Relaxed structures from a DFT study of C substituting for Si at the coincidence interface of B20 CoSi(001) with O-terminated α-quartz SiO2(0001)

They can include metastable forms and reference structures, such as a clean host or a free molecule. Learned potentials proposed many of the starting structures, and made any amorphous part.

A slab (Co81O84Si116, net moment 18.8 μB), relaxed in r2SCAN with the first 53 atoms held:
281
Lattice="8.7644 0 0 -4.3822 17.5288 0 0 0 35.24" pbc="T T F"
Si 1.779 1.91 15.223
Si 1.935 6.838 15.227
Si 5.923 9.866 15.174
Si 1.665 12.05 15.224
Si -2.712 14.77 15.237
Si 5.79 0.029 15.268
Si 5.902 5.007 15.296
O 5.599 11.293 15.894
O 2.257 5.487 15.989
O 2.32 0.68 16.086
O -2.026 13.551 16.119
O 5.605 1.396 16.151
O 0.958 2.953 16.174
O -3.425 15.816 16.23
O 1.158 16.252 16.186
O 5.63 6.295 16.271
O 6.083 8.739 16.335
O 1.351 13.187 16.349
O 1.503 8 16.36
O 1.635 10.843 16.373
O 6.093 3.86 16.478
Si -2.283 12.115 17.011
Si 5.41 2.585 17.376
Si 5.689 7.503 17.513
Co 2.191 9.478 17.699
Si 1.246 11.928 17.727
Si 1.324 3.064 17.773
Si 1.353 16.142 17.834
Si -3.097 16.15 17.826
Co 2.169 0.791 17.932
Co 6.529 5.221 17.875
Co 2.159 5.287 17.875
Si 1.224 7.343 17.906
Co -2.199 9.685 18.043
Co 2.145 14.01 18.05
Co 6.538 0.801 18.093
Co -2.212 14.024 18.121
Si -0.047 0.686 18.599
Si -0.047 5.081 18.567
Si -0.059 9.455 18.641
Si 4.325 13.792 18.649
Co 3.506 2.916 18.703
Si 4.292 5.077 18.677
Si 4.324 9.534 18.676
Co -0.844 11.763 18.687
Si 4.316 0.619 18.761
Co 7.871 2.94 18.836
Co -0.959 7.318 18.767
Co 3.523 7.393 18.766
Si -0.055 13.936 18.759
Co 3.342 11.687 18.855
Co -0.933 16.084 18.909
Co 3.48 16.097 18.883
O 3.845 3.49 6.538
O -0.764 5.771 6.505
O 3.687 8.126 6.61
O -0.453 11.111 6.557
O -0.42 16.076 6.575
O 7.14 1.265 6.731
O 3.515 12.851 6.783
O 1.089 4.45 7.748
O 6.395 2.262 7.751
O 1.149 9.534 7.788
O 1.084 14.442 7.925
O 2.405 15.056 7.935
O 2.388 5.028 8.038
Si -0.183 5.532 7.992
Si 3.532 3.784 8.101
Si 3.531 8.798 8.071
O 2.456 10.097 8.081
Si -0.074 10.658 8.057
Si 3.466 13.758 8.114
Si -0.1 15.624 8.087
Si 7.649 1.363 8.267
O 4.853 14.472 8.534
O 0.298 2 8.615
O 4.867 9.467 8.674
O 0.431 6.813 8.755
O -1.313 9.951 8.806
O -1.335 14.918 8.845
O 2.893 2.532 8.912
O 4.759 4.417 8.935
O 7.416 4.907 8.923
O 0.469 11.817 9.039
O 0.448 16.807 9.044
O 3.004 7.64 9.074
O 7.362 0.179 9.312
O 2.985 12.825 9.346
Si 6.143 9.565 9.649
Si -2.714 14.599 9.604
Si 1.508 2.201 9.672
Si 6.117 4.526 9.796
Si 1.614 7.2 9.771
Si 1.658 12.228 10.036
Si 1.664 17.111 10.049
O 6.434 8.153 10.387
O -2.513 13.225 10.435
O 1.642 0.844 10.514
O 6.431 3.107 10.526
O 1.102 8.462 10.644
O 1.172 3.413 10.686
O -3.091 15.758 10.664
O 1.898 5.979 10.788
O 5.81 10.656 10.802
O 2.121 15.774 10.827
O 5.871 5.641 10.949
O 2.116 10.938 10.897
O 5.53 0.691 11.113
O 1.068 13.342 11.061
Si -2.837 12.09 11.519
Si -2.984 17.125 11.494
Si 1.472 4.677 11.627
Si 6.086 7.115 11.561
Si 1.507 9.65 11.633
Si 5.979 2.115 11.723
Si 1.544 14.668 11.844
O 4.734 7.596 12.312
O 4.552 12.43 12.31
O 0.13 10.049 12.373
O 4.407 17.283 12.363
O 4.731 2.75 12.513
O 0.102 4.94 12.451
O -1.694 17.082 12.464
O 2.692 4.417 12.649
O -1.656 12.008 12.642
O 0.272 15.274 12.618
O 7.235 1.896 12.723
O -1.483 7.053 12.669
O 2.62 9.186 12.699
O 2.719 14.289 12.893
Si 8.18 0.796 13.449
Si 3.84 8.402 13.371
Si -0.637 11.011 13.387
Si -0.65 16.326 13.415
Si 3.779 3.596 13.49
Si -0.538 6.009 13.468
Si 3.832 13.283 13.467
O 0.698 1.521 14.087
O 0.284 17.456 14.109
O 0.655 6.791 14.222
O 4.75 9.492 14.162
O 0.442 11.906 14.204
O 4.721 4.651 14.303
O 4.941 14.137 14.267
O -1.427 10.051 14.434
O 3.053 2.633 14.54
O 3.241 7.379 14.456
O 3.068 12.245 14.478
O -1.494 15.452 14.475
O 7.267 0.054 14.585
O 7.304 5.21 14.551
Co 1.254 2.041 20.025
Si 6.477 4.246 20.01
Si 2.146 4.277 20.018
Co 5.617 6.39 20.038
Si 2.132 8.648 20.026
Co 1.223 10.751 19.992
Co 5.62 2.048 20.084
Co 1.252 6.404 20.057
Si 6.477 8.624 20.065
Co 5.62 10.803 20.114
Si -2.288 12.988 20.095
Si 2.105 13.039 20.117
Co -3.166 15.179 20.121
Si -2.285 17.412 20.107
Si 2.14 17.419 20.134
Co 1.242 15.199 20.172
Si -0.916 10.828 20.848
Si 3.476 2.08 20.88
Si 7.876 2.063 20.905
Si -0.896 6.436 20.861
Si 3.489 6.447 20.878
Si 3.483 10.822 20.908
Co 0.02 4.187 20.972
Co 4.377 4.193 20.954
Co 0.001 8.582 20.963
Co 4.387 8.578 20.979
Co -0.009 12.948 20.996
Co 4.36 12.953 21.025
Si -0.913 15.202 20.971
Si 3.492 15.214 20.952
Co 4.385 17.362 21.016
Co 0.008 17.346 21.052
Co 2.18 0.748 22.239
Co 2.176 5.119 22.217
Co 6.564 5.108 22.187
Co -2.213 9.51 22.226
Co 2.169 9.523 22.212
Co 6.562 0.77 22.284
Si 1.313 2.884 22.299
Si 5.671 2.885 22.303
Si 1.303 7.249 22.271
Si 5.685 7.241 22.284
Si 1.288 11.644 22.289
Si 5.685 11.639 22.319
Co -2.216 13.879 22.272
Co 2.19 13.881 22.276
Si -3.081 16.028 22.332
Si 1.307 16.037 22.383
Si -0.074 5.085 23.09
Si 4.31 5.073 23.098
Co -0.95 7.309 23.131
Co 3.441 7.303 23.138
Si 4.309 9.443 23.115
Si -0.095 9.454 23.094
Si -0.081 13.841 23.135
Si -0.075 0.696 23.158
Si 4.295 0.721 23.153
Co 3.44 2.937 23.166
Co 7.793 2.95 23.17
Co -0.952 11.665 23.182
Co 3.41 11.698 23.173
Si 4.317 13.835 23.15
Co -0.956 16.113 23.224
Co 3.44 16.097 23.236
Co 1.22 2.019 24.444
Co 1.245 6.385 24.413
Co 5.627 6.375 24.427
Si 2.143 8.624 24.442
Co 1.249 10.745 24.389
Co 5.627 10.73 24.443
Co 5.636 2.007 24.458
Si 2.124 4.249 24.494
Si 6.51 4.26 24.535
Si 6.512 8.607 24.517
Si -2.246 12.985 24.519
Co 1.218 15.142 24.488
Co -3.136 15.153 24.464
Si 2.121 12.974 24.592
Si -2.295 17.382 24.6
Si 2.113 17.364 24.646
Si 3.478 2.087 25.331
Si 7.874 2.08 25.337
Co -0.012 4.243 25.329
Si 3.518 6.447 25.319
Si -0.88 6.46 25.318
Co -0.011 8.608 25.289
Si 3.504 10.84 25.345
Co 4.398 12.94 25.344
Co -0.04 12.969 25.286
Si 3.515 15.157 25.326
Co 4.381 4.22 25.351
Co 4.375 8.567 25.353
Si -0.812 10.847 25.432
Si -0.908 15.238 25.401
Co -0.047 17.404 25.363
Co 4.338 17.36 25.423
Co 2.172 9.523 26.544
Co 2.128 0.822 26.645
Co 2.175 5.163 26.596
Co 6.548 5.196 26.621
Si 1.302 7.361 26.613
Co -2.19 9.512 26.619
Co -2.192 13.778 26.638
Co 6.583 0.827 26.71
Co 2.251 13.886 26.685
Si 1.28 2.982 26.838
Si 5.65 7.295 26.944
Si 5.71 11.603 26.885
Co 1.084 11.674 26.922
Si 5.643 2.976 26.961
Co -3.44 15.786 27.005
Co 1.108 16.087 27.013
Co 7.83 3.033 27.436
Si 0.042 13.946 27.383
Si 4.312 0.762 27.499
Co 3.464 2.984 27.478
Si 4.312 5.159 27.527
Co 3.394 7.333 27.491
Co -0.841 7.361 27.498
Si -0.048 9.511 27.526
Si 4.328 9.478 27.524
Co 3.455 11.646 27.482
Si 3.233 16.332 27.513
Si -0.002 1.007 27.637
Si -0.085 5.101 27.582
Si 4.436 13.714 27.554
Co -1.106 16.099 27.564
Si 1.517 6.417 28.745
Si 2.033 10.384 28.744
Si -2.795 17.199 28.722

A slab (CCo81O84Si115, net moment 22.7 μB), relaxed in r2SCAN with the first 53 atoms held:
281
Lattice="8.7644 0 0 -4.3822 17.5288 0 0 0 35.24" pbc="T T F"
Si 1.779 1.91 15.223
Si 1.935 6.838 15.227
Si 5.923 9.866 15.174
Si 1.665 12.05 15.224
Si -2.712 14.77 15.237
Si 5.79 0.029 15.268
Si 5.902 5.007 15.296
O 5.599 11.293 15.894
O 2.257 5.487 15.989
O 2.32 0.68 16.086
O -2.026 13.551 16.119
O 5.605 1.396 16.151
O 0.958 2.953 16.174
O -3.425 15.816 16.23
O 1.158 16.252 16.186
O 5.63 6.295 16.271
O 6.083 8.739 16.335
O 1.351 13.187 16.349
O 1.503 8 16.36
O 1.635 10.843 16.373
O 6.093 3.86 16.478
Si -2.283 12.115 17.011
Si 5.41 2.585 17.376
Si 5.689 7.503 17.513
Co 2.191 9.478 17.699
Si 1.246 11.928 17.727
Si 1.324 3.064 17.773
Si 1.353 16.142 17.834
Si -3.097 16.15 17.826
Co 2.169 0.791 17.932
Co 6.529 5.221 17.875
Co 2.159 5.287 17.875
Si 1.224 7.343 17.906
Co -2.199 9.685 18.043
Co 2.145 14.01 18.05
Co 6.538 0.801 18.093
Co -2.212 14.024 18.121
Si -0.047 0.686 18.599
Si -0.047 5.081 18.567
Si -0.059 9.455 18.641
Si 4.325 13.792 18.649
Co 3.506 2.916 18.703
Si 4.292 5.077 18.677
Si 4.324 9.534 18.676
Co -0.844 11.763 18.687
Si 4.316 0.619 18.761
Co 7.871 2.94 18.836
Co -0.959 7.318 18.767
Co 3.523 7.393 18.766
Si -0.055 13.936 18.759
Co 3.342 11.687 18.855
Co -0.933 16.084 18.909
Co 3.48 16.097 18.883
O 3.843 3.49 6.537
O -0.762 5.773 6.503
O 3.689 8.126 6.609
O -0.449 11.114 6.556
O -0.416 16.07 6.571
O 7.136 1.268 6.731
O 3.521 12.845 6.784
O 1.087 4.45 7.745
O 6.392 2.262 7.753
O 1.149 9.533 7.784
O 1.084 14.438 7.926
O 2.405 15.051 7.929
O 2.386 5.026 8.04
Si -0.184 5.532 7.991
Si 3.53 3.782 8.1
Si 3.53 8.797 8.07
O 2.455 10.095 8.081
Si -0.074 10.657 8.056
Si 3.467 13.755 8.112
Si -0.1 15.62 8.085
Si 7.647 1.363 8.267
O 4.852 14.472 8.533
O 0.297 2 8.614
O 4.865 9.466 8.675
O 0.429 6.811 8.757
O -1.314 9.948 8.801
O -1.334 14.914 8.843
O 2.892 2.529 8.91
O 4.756 4.415 8.936
O 7.413 4.905 8.919
O 0.468 11.813 9.041
O 0.448 16.804 9.041
O 3.003 7.638 9.071
O 7.361 0.178 9.31
O 2.985 12.822 9.344
Si 6.143 9.564 9.647
Si -2.714 14.599 9.602
Si 1.506 2.202 9.671
Si 6.115 4.525 9.794
Si 1.613 7.201 9.771
Si 1.658 12.228 10.036
Si 1.662 17.111 10.047
O 6.434 8.154 10.387
O -2.514 13.226 10.436
O 1.637 0.848 10.518
O 6.432 3.107 10.526
O 1.102 8.466 10.638
O 1.172 3.419 10.68
O -3.089 15.76 10.659
O 1.898 5.984 10.792
O 5.813 10.657 10.801
O 2.121 15.775 10.827
O 5.871 5.641 10.947
O 2.117 10.941 10.901
O 5.527 0.692 11.109
O 1.067 13.344 11.058
Si -2.836 12.09 11.518
Si -2.983 17.125 11.494
Si 1.474 4.678 11.626
Si 6.088 7.114 11.56
Si 1.507 9.651 11.632
Si 5.98 2.114 11.721
Si 1.545 14.668 11.844
O 4.736 7.595 12.313
O 4.554 12.428 12.311
O 0.131 10.046 12.375
O 4.41 17.277 12.367
O 4.735 2.748 12.516
O 0.105 4.937 12.453
O -1.691 17.082 12.462
O 2.695 4.414 12.645
O -1.654 12.007 12.64
O 0.274 15.273 12.621
O 7.238 1.891 12.718
O -1.481 7.051 12.666
O 2.622 9.183 12.696
O 2.72 14.287 12.891
Si 8.181 0.793 13.449
Si 3.841 8.401 13.371
Si -0.636 11.01 13.387
Si -0.649 16.326 13.415
Si 3.781 3.595 13.49
Si -0.537 6.008 13.468
Si 3.833 13.281 13.467
O 0.698 1.521 14.087
O 0.284 17.456 14.11
O 0.656 6.791 14.222
O 4.75 9.492 14.162
O 0.442 11.906 14.204
O 4.721 4.651 14.303
O 4.941 14.137 14.267
O -1.427 10.052 14.434
O 3.053 2.633 14.539
O 3.241 7.379 14.456
O 3.068 12.245 14.478
O -1.495 15.452 14.475
O 7.267 0.054 14.586
O 7.303 5.21 14.551
Co 1.258 2.042 20.016
Si 2.149 4.275 20.02
Si 6.475 4.251 20.002
Co 5.618 6.394 20.041
Si 2.138 8.647 20.032
Co 1.22 10.749 19.995
Co 5.619 2.058 20.071
Co 1.252 6.401 20.062
Si 6.475 8.624 20.069
Co 5.622 10.805 20.118
Si -2.286 12.989 20.097
Si 2.106 13.036 20.114
Co -3.168 15.175 20.127
Si -2.284 17.416 20.117
Si 2.13 17.411 20.116
Co 1.237 15.189 20.168
Si 3.467 2.076 20.882
Si 7.891 2.07 20.889
Co 4.368 4.198 20.949
Si -0.894 6.439 20.865
Si 3.493 6.447 20.884
Si -0.917 10.829 20.862
Si 3.485 10.823 20.915
Si 3.486 15.207 20.946
Co 0.029 4.193 20.972
Co 0.01 8.578 20.97
Co 4.381 8.578 20.981
Co 0.005 12.947 20.997
Co 4.365 12.954 21.04
Si -0.915 15.205 20.975
Co 4.377 17.347 21.033
Co 0.004 17.353 21.029
Co 6.585 0.768 22.229
Co 2.18 5.114 22.224
Co 6.575 5.107 22.185
Co -2.213 9.489 22.225
Co 2.176 9.519 22.218
Co 2.142 0.759 22.259
Si 1.304 2.879 22.32
Si 5.683 2.903 22.25
Si 1.309 7.244 22.284
Si 5.691 7.245 22.289
Si 1.287 11.636 22.305
Si 5.69 11.633 22.335
Co -2.234 13.886 22.271
Co 2.19 13.886 22.281
Si -3.092 16.022 22.363
Si 1.29 16.039 22.355
Si 4.249 0.707 23.12
Co 7.821 2.948 23.148
Si -0.064 5.082 23.103
Si 4.317 5.059 23.111
Co -0.942 7.31 23.143
Si 4.324 9.444 23.125
Si -0.093 9.465 23.099
Si -0.097 13.838 23.137
Si -0.07 0.689 23.18
Co 3.423 2.944 23.185
Co 3.453 7.291 23.15
Co -0.944 11.673 23.165
Co 3.411 11.709 23.183
Si 4.315 13.848 23.179
Co -0.968 16.079 23.226
Co 3.417 16.085 23.209
Co 5.647 2.002 24.299
Co 1.261 6.365 24.43
Co 5.639 6.368 24.433
Si 2.154 8.616 24.444
Co 1.271 10.738 24.406
Co 1.261 15.146 24.437
Co 1.179 2.01 24.523
Si 2.117 4.212 24.537
Si 6.539 4.252 24.506
Si 6.516 8.62 24.522
Co 5.622 10.753 24.468
Si -2.251 12.995 24.534
Co -3.166 15.162 24.528
Si 2.125 17.459 24.521
Si 2.131 12.982 24.625
Si -2.32 17.394 24.561
Si 3.518 2.045 25.344
Si -0.864 6.446 25.32
Si 3.528 6.42 25.322
Co -0.003 8.607 25.292
Co -0.035 12.996 25.291
Co -0.083 17.415 25.329
Si 7.768 2.043 25.376
Co -0.026 4.207 25.364
Co 4.447 4.166 25.379
Co 4.385 8.552 25.36
Si 3.506 10.847 25.354
Si -0.805 10.855 25.411
Co 4.375 12.976 25.388
Si -0.843 15.205 25.385
Si 3.449 15.217 25.43
Co 4.292 17.348 25.504
Co 2.194 9.498 26.546
Co 2.201 5.119 26.63
Co 6.521 5.198 26.646
Si 1.324 7.344 26.598
Co -2.181 9.535 26.627
Co -2.206 13.842 26.646
Co 1.709 16.668 26.623
Co 2.108 0.761 26.669
Co 5.675 1.863 26.737
Co 2.189 13.897 26.757
Si 5.668 7.325 26.948
Co 1.122 11.629 26.885
Si 5.717 11.647 26.887
Si -3.074 15.982 26.892
Si 1.229 2.926 26.966
C 5.527 3.632 27.235
Co 7.67 3.054 27.443
Si -0.093 13.648 27.448
Si 7.664 0.736 27.476
Co 3.607 2.945 27.473
Co 3.407 7.314 27.509
Co -0.819 7.359 27.496
Si -0.043 9.523 27.517
Si 4.339 9.476 27.529
Co 3.47 11.647 27.481
Si 4.15 0.552 27.628
Si -0.075 5.082 27.586
Si 4.325 5.188 27.553
Si 4.409 13.754 27.582
Co -0.831 15.957 27.568
Co 3.54 15.935 27.783
Si 1.313 15.367 28.41
Si 2.021 10.399 28.73
Si 1.453 6.466 28.756

A slab (Co81O84Si116, net moment 23 μB), relaxed in r2SCAN with the first 53 atoms held:
281
Lattice="8.7644 0 0 -4.3822 17.5288 0 0 0 35.24" pbc="T T F"
Si 1.779 1.91 15.223
Si 1.935 6.838 15.227
Si 5.923 9.866 15.174
Si 1.665 12.05 15.224
Si -2.712 14.77 15.237
Si 5.79 0.029 15.268
Si 5.902 5.007 15.296
O 5.599 11.293 15.894
O 2.257 5.487 15.989
O 2.32 0.68 16.086
O -2.026 13.551 16.119
O 5.605 1.396 16.151
O 0.958 2.953 16.174
O -3.425 15.816 16.23
O 1.158 16.252 16.186
O 5.63 6.295 16.271
O 6.083 8.739 16.335
O 1.351 13.187 16.349
O 1.503 8 16.36
O 1.635 10.843 16.373
O 6.093 3.86 16.478
Si -2.283 12.115 17.011
Si 5.41 2.585 17.376
Si 5.689 7.503 17.513
Co 2.191 9.478 17.699
Si 1.246 11.928 17.727
Si 1.324 3.064 17.773
Si 1.353 16.142 17.834
Si -3.097 16.15 17.826
Co 2.169 0.791 17.932
Co 6.529 5.221 17.875
Co 2.159 5.287 17.875
Si 1.224 7.343 17.906
Co -2.199 9.685 18.043
Co 2.145 14.01 18.05
Co 6.538 0.801 18.093
Co -2.212 14.024 18.121
Si -0.047 0.686 18.599
Si -0.047 5.081 18.567
Si -0.059 9.455 18.641
Si 4.325 13.792 18.649
Co 3.506 2.916 18.703
Si 4.292 5.077 18.677
Si 4.324 9.534 18.676
Co -0.844 11.763 18.687
Si 4.316 0.619 18.761
Co 7.871 2.94 18.836
Co -0.959 7.318 18.767
Co 3.523 7.393 18.766
Si -0.055 13.936 18.759
Co 3.342 11.687 18.855
Co -0.933 16.084 18.909
Co 3.48 16.097 18.883
O 3.847 3.487 6.541
O -0.76 5.766 6.507
O 3.687 8.127 6.615
O -0.453 11.106 6.56
O -0.428 16.076 6.581
O 7.138 1.269 6.735
O 3.52 12.86 6.787
O 6.394 2.265 7.756
O 1.087 4.449 7.764
O 1.147 9.533 7.8
O 1.083 14.447 7.929
O 2.403 15.06 7.941
O 2.39 5.031 8.028
Si -0.183 5.535 7.996
Si 3.533 3.787 8.102
Si 3.531 8.801 8.075
O 2.455 10.099 8.08
Si -0.075 10.66 8.062
Si 3.466 13.764 8.12
Si -0.103 15.628 8.093
Si 7.648 1.366 8.272
O 4.851 14.481 8.543
O 0.296 2.006 8.62
O 4.867 9.471 8.678
O 0.432 6.819 8.753
O -1.313 9.957 8.817
O 2.892 2.54 8.919
O 4.76 4.422 8.935
O 7.417 4.913 8.932
O -1.335 14.923 8.857
O 0.469 11.824 9.038
O 0.449 16.812 9.047
O 3.004 7.644 9.079
O 7.363 0.181 9.316
O 2.985 12.826 9.348
Si -2.714 14.597 9.613
Si 1.509 2.197 9.675
Si 6.141 9.566 9.655
Si 6.116 4.529 9.8
Si 1.616 7.196 9.773
Si 1.659 12.227 10.037
Si 1.665 17.113 10.052
O 6.433 8.152 10.387
O -2.513 13.214 10.429
O 1.647 0.826 10.496
O 6.429 3.109 10.527
O 1.173 3.392 10.709
O 1.104 8.447 10.661
O -3.09 15.743 10.687
O 1.901 5.96 10.772
O 5.806 10.651 10.814
O 2.121 15.773 10.827
O 2.115 10.93 10.889
O 5.866 5.642 10.955
O 5.532 0.692 11.118
O 1.072 13.338 11.068
Si -2.842 12.09 11.521
Si -2.987 17.124 11.496
Si 1.469 4.673 11.629
Si 6.08 7.118 11.564
Si 1.503 9.649 11.636
Si 5.975 2.119 11.726
Si 1.541 14.67 11.846
O 4.724 7.605 12.305
O 4.545 12.439 12.305
O 0.095 4.95 12.442
O 0.123 10.056 12.365
O 4.401 17.295 12.355
O 4.72 2.756 12.505
O -1.702 17.093 12.475
O -1.664 12.012 12.649
O 0.264 15.279 12.608
O 7.227 1.905 12.733
O 2.682 4.426 12.662
O -1.495 7.058 12.678
O 2.612 9.196 12.713
O 2.711 14.296 12.902
Si 8.176 0.802 13.449
Si 3.835 8.406 13.373
Si -0.64 11.014 13.387
Si -0.654 16.329 13.415
Si 3.775 3.6 13.491
Si -0.542 6.014 13.469
Si 3.828 13.287 13.468
O 0.697 1.524 14.087
O 0.285 17.456 14.109
O 0.655 6.791 14.222
O 4.75 9.493 14.163
O 0.442 11.906 14.204
O 4.722 4.651 14.302
O 4.94 14.139 14.267
O -1.427 10.051 14.434
O 3.054 2.632 14.541
O 3.241 7.379 14.456
O 3.068 12.246 14.478
O -1.493 15.45 14.475
O 7.267 0.055 14.585
O 7.305 5.21 14.552
Co 1.258 2.046 20.016
Si 6.478 4.249 20.01
Si 2.148 4.272 20.022
Co 5.619 6.39 20.041
Si 2.137 8.645 20.03
Co 1.221 10.749 19.991
Co 5.621 2.057 20.077
Co 1.253 6.397 20.063
Si 6.476 8.622 20.068
Co 5.622 10.805 20.113
Si -2.287 12.988 20.094
Si 2.106 13.037 20.11
Co -3.168 15.177 20.125
Si -2.286 17.419 20.118
Si 2.132 17.414 20.12
Co 1.237 15.191 20.167
Si 3.467 2.077 20.886
Si 7.891 2.069 20.896
Si -0.894 6.436 20.866
Si 3.494 6.444 20.885
Si -0.917 10.826 20.857
Si 3.485 10.821 20.91
Si 3.486 15.21 20.945
Co 0.028 4.19 20.98
Co 4.369 4.196 20.955
Co 0.011 8.576 20.965
Co 4.382 8.576 20.978
Co 0.005 12.947 20.991
Co 4.364 12.954 21.034
Si -0.914 15.207 20.973
Co 4.373 17.347 21.034
Co 0.006 17.356 21.029
Co 6.583 0.77 22.243
Co 2.186 5.11 22.228
Co 6.575 5.108 22.194
Co -2.216 9.489 22.222
Co 2.176 9.519 22.212
Co 2.148 0.755 22.261
Si 1.311 2.877 22.321
Si 5.686 2.907 22.265
Si 1.309 7.242 22.278
Si 5.691 7.242 22.29
Si 1.286 11.635 22.297
Si 5.689 11.632 22.327
Co -2.234 13.884 22.263
Co 2.189 13.888 22.276
Si -3.092 16.022 22.359
Si 1.292 16.042 22.354
Si 4.255 0.705 23.126
Si -0.069 5.077 23.11
Si 4.324 5.057 23.126
Co -0.942 7.311 23.14
Co 3.453 7.293 23.147
Si 4.324 9.443 23.118
Si -0.095 9.466 23.09
Si -0.097 13.834 23.128
Si -0.068 0.689 23.176
Co 3.438 2.946 23.195
Co 7.808 2.953 23.172
Co -0.945 11.671 23.155
Co 3.411 11.708 23.174
Si 4.314 13.845 23.171
Co -0.964 16.072 23.22
Co 3.415 16.083 23.214
Co 5.636 2.006 24.328
Co 1.259 6.367 24.421
Co 5.64 6.368 24.438
Si 2.152 8.62 24.437
Co 1.269 10.741 24.396
Co 1.254 15.144 24.433
Co 1.204 2.006 24.505
Si 2.131 4.216 24.539
Si 6.514 8.623 24.516
Co 5.619 10.754 24.458
Si -2.253 12.987 24.522
Co -3.163 15.145 24.514
Si -2.309 17.386 24.545
Si 2.121 17.45 24.54
Si 6.522 4.239 24.583
Si 2.127 12.979 24.612
Si 3.528 6.433 25.322
Si -0.854 6.471 25.311
Co -0.006 8.621 25.282
Si 3.503 10.846 25.342
Co -0.037 12.989 25.278
Co -0.085 17.381 25.332
Si 3.531 2.046 25.373
Si 7.825 2.027 25.375
Co -0.013 4.213 25.369
Co 4.423 4.196 25.436
Co 4.384 8.558 25.352
Si -0.808 10.858 25.405
Co 4.372 12.966 25.376
Si -0.848 15.185 25.382
Si 3.449 15.194 25.428
Co 4.316 17.308 25.46
Co 2.19 9.508 26.534
Co 2.177 5.15 26.614
Si 1.31 7.363 26.591
Co -2.187 9.543 26.619
Co -2.214 13.822 26.635
Co 1.714 16.604 26.643
Co 2.084 0.722 26.661
Co 5.808 1.529 26.69
Co 6.595 5.276 26.666
Co 2.175 13.876 26.748
Si 1.283 2.92 26.895
Co 1.114 11.624 26.879
Si 5.712 11.643 26.884
Si -3.087 15.951 26.893
Si 5.658 7.353 26.976
Si -0.109 13.61 27.447
Si 7.861 0.652 27.496
Co 3.517 2.851 27.516
Co 7.836 2.958 27.453
Co -0.81 7.386 27.51
Co 3.38 7.363 27.505
Si -0.05 9.543 27.516
Si 4.339 9.494 27.517
Co 3.461 11.641 27.473
Si 4.101 0.495 27.646
Si -0.047 5.079 27.595
Si 4.225 5.275 27.594
Si 4.405 13.732 27.577
Co -0.85 15.901 27.575
Si 5.67 3.497 27.659
Co 3.546 15.881 27.779
Si 1.302 15.322 28.43
Si 2.013 10.4 28.724
Si 1.449 6.5 28.757
